Relaxed structures: Cu(111) on NbN(110) (rock salt structure)

The metal film is strained to fit the substrate, and the learned potential PET-MAD placed it. DFT then relaxed the substrate's upper half and the film's two nearest planes, with the rest of the film rigid.

The substrate's slab alone (24 N and 24 Nb atoms), relaxed in r2SCAN+rVV10:
48
Lattice="0 4.4031 0 -12.4538 0 0 0 0 27.1298" pbc="T T F"
N -9.341 2.194 5.5
N -6.227 2.194 5.5
N -3.114 2.194 5.5
N 0 2.194 5.5
Nb -9.341 0.022 5.72
Nb -6.227 0.022 5.72
Nb -3.114 0.022 5.72
Nb 0 0.022 5.72
Nb -10.897 1.99 6.86
Nb -7.784 1.99 6.86
Nb -4.67 1.99 6.86
Nb -1.557 1.99 6.86
N -10.897 4.137 7.06
N -7.784 4.137 7.06
N -4.67 4.137 7.06
N -1.557 4.137 7.06
Nb -9.34 0 8.599
Nb -6.227 0 8.599
Nb -3.113 0 8.599
Nb 0 0 8.599
N -9.34 2.201 8.599
N -6.227 2.201 8.599
N -3.113 2.201 8.599
N 0 2.201 8.599
Nb -10.9 1.982 10.059
Nb -7.781 1.982 10.059
Nb -4.673 1.982 10.059
Nb -1.554 1.982 10.059
N -10.896 4.185 10.172
N -7.784 4.185 10.172
N -4.67 4.185 10.172
N -1.557 4.185 10.172
N -9.34 1.857 11.653
N -6.227 1.854 11.657
N -3.114 1.857 11.653
N 0 1.854 11.657
Nb -9.339 4.1 11.923
Nb -6.226 4.098 11.922
Nb -3.113 4.1 11.923
Nb 0.001 4.098 11.922
Nb -10.896 2.113 13.025
Nb -7.784 2.113 13.025
Nb -4.669 2.113 13.025
Nb -1.557 2.113 13.025
N -10.897 4.307 13.283
N -7.783 4.307 13.283
N -4.67 4.307 13.283
N -1.556 4.307 13.283

The strained film alone (40 Cu atoms), relaxed in r2SCAN+rVV10:
40
Lattice="0 4.4031 0 -12.4538 0 0 0 0 27.1298" pbc="T T F"
Cu -10.399 1.671 15.497
Cu -7.908 1.671 15.497
Cu -5.418 1.671 15.497
Cu -2.927 1.671 15.497
Cu -0.436 1.671 15.497
Cu -11.645 3.873 15.497
Cu -9.154 3.873 15.497
Cu -6.663 3.873 15.497
Cu -4.172 3.873 15.497
Cu -1.682 3.873 15.497
Cu -11.645 0.931 17.545
Cu -9.154 0.931 17.545
Cu -6.664 0.931 17.545
Cu -4.173 0.931 17.545
Cu -1.682 0.931 17.545
Cu -10.4 3.132 17.545
Cu -7.909 3.132 17.545
Cu -5.418 3.132 17.545
Cu -2.927 3.132 17.545
Cu -0.437 3.132 17.545
Cu -10.4 0.192 19.599
Cu -7.909 0.192 19.599
Cu -5.418 0.192 19.599
Cu -2.927 0.192 19.599
Cu -0.437 0.192 19.599
Cu -11.645 2.394 19.599
Cu -9.154 2.394 19.599
Cu -6.664 2.394 19.599
Cu -4.173 2.394 19.599
Cu -1.682 2.394 19.599
Cu -10.4 1.66 21.654
Cu -7.909 1.66 21.654
Cu -5.418 1.66 21.654
Cu -2.928 1.66 21.654
Cu -0.437 1.66 21.654
Cu -11.645 3.861 21.654
Cu -9.155 3.861 21.654
Cu -6.664 3.861 21.654
Cu -4.173 3.861 21.654
Cu -1.682 3.861 21.654
